Relaxed point defects in BaSiC3 (R-3m)

Each is one defect in a periodic cell, named by the atoms that it adds and removes. Nearby atoms may have rearranged, and its site needn't be the most stable one. Unless it was free, the lattice is the bulk crystal's, which may come from another functional.

O in place of one C atom (Ba14C41OSi14), relaxed in r2SCAN:
70
Lattice="8.6027 7.4501 0 -10.7533 3.7251 0 25.808 4.9668 10.1867" pbc="T T T"
Si 2.293 6.13 0.047
Si -4.217 2.369 0.141
Si 6.603 6.028 0.108
Si -6.354 6.131 0.126
Si -2.074 6.097 0.126
Si 0.106 9.847 0.085
Si 0.147 2.409 0.177
Ba 4.443 7.321 2.311
Ba 0.152 7.364 2.322
Ba 6.539 3.611 2.369
Ba 2.268 3.72 2.38
Ba 12.995 7.335 2.37
Ba 8.707 7.352 2.359
Ba 6.539 11.08 2.367
C 2.687 7.666 4.396
C 14.201 5.073 4.82
C 12.113 3.856 4.903
C 7.051 7.509 5.045
C 4.89 8.752 4.989
C 7.784 8.756 5.039
C 9.259 3.79 5.066
C 7.106 5.02 5.106
C 9.948 5.052 5.084
C 11.376 5.071 5.098
C 7.787 6.28 5.115
C 9.227 6.29 5.119
C 12.093 6.303 5.103
C 13.523 6.305 5.106
C 16.403 6.268 5.08
C 5.584 7.496 5.107
C 9.947 7.531 5.105
C 11.375 7.538 5.07
C 14.263 7.524 5.128
C 15.698 7.513 5.068
C 18.586 7.527 5.089
C 9.224 8.769 5.092
C 12.113 8.761 5.079
C 13.549 8.761 5.129
C 16.431 8.753 5.081
C 17.866 8.764 5.103
C 7.085 10.004 5.093
C 9.964 10.01 5.113
C 11.395 9.993 5.121
C 15.712 9.989 5.13
C 18.587 10.01 5.099
C 20.039 10.038 5.055
C 16.425 11.234 5.106
C 9.27 11.264 5.071
C 10.024 12.531 5.115
C 14.28 9.984 5.161
C 12.133 11.216 5.212
C 13.565 11.217 5.19
C 14.274 12.454 5.173
C 4.965 6.218 5.281
C 11.434 12.432 5.319
O 12.221 13.538 5.753
Ba 21.664 12.205 7.694
Ba 17.304 4.866 7.793
Ba 10.872 8.612 7.823
Ba 15.168 8.599 7.836
Ba 19.446 8.621 7.815
Ba 17.287 12.344 7.824
Ba 23.797 8.525 7.97
Si 30.272 9.803 9.99
Si 23.764 13.509 10.004
Si 28.062 13.577 10.001
Si 23.802 6.063 10.116
Si 21.569 9.827 10.089
Si 17.319 9.879 10.076
Si 25.929 9.861 10.101
